Relaxed structures from a DFT study of a free-standing 0.57 nm diameter [100] nanowire of Au (Fm-3m); 6 atoms per repeat

They can include metastable forms, forms that only their symmetry keeps from distorting, and reference structures, such as a clean host or a free molecule. Many lattices were held, and may come from another functional.

A wire (6 Au atoms), relaxed in PBEsol:
6
Lattice="4.1272 0 0 0 15.6 0 0 -7.8 13.51" pbc="T F F"
Au 2.063 4.428 4.97
Au 0 2.87 5.725
Au 0 5.685 6.227
Au 2.063 2.115 7.283
Au 2.063 4.93 7.785
Au 0 3.372 8.54

A wire (6 Au atoms), relaxed in r2SCAN:
6
Lattice="4.1272 0 0 0 15.6 0 0 -7.8 13.51" pbc="T F F"
Au 2.064 4.355 5.06
Au 0.001 2.672 5.528
Au 4.127 5.593 6.299
Au 2.064 2.207 7.211
Au 2.062 5.128 7.982
Au 4.127 3.445 8.45
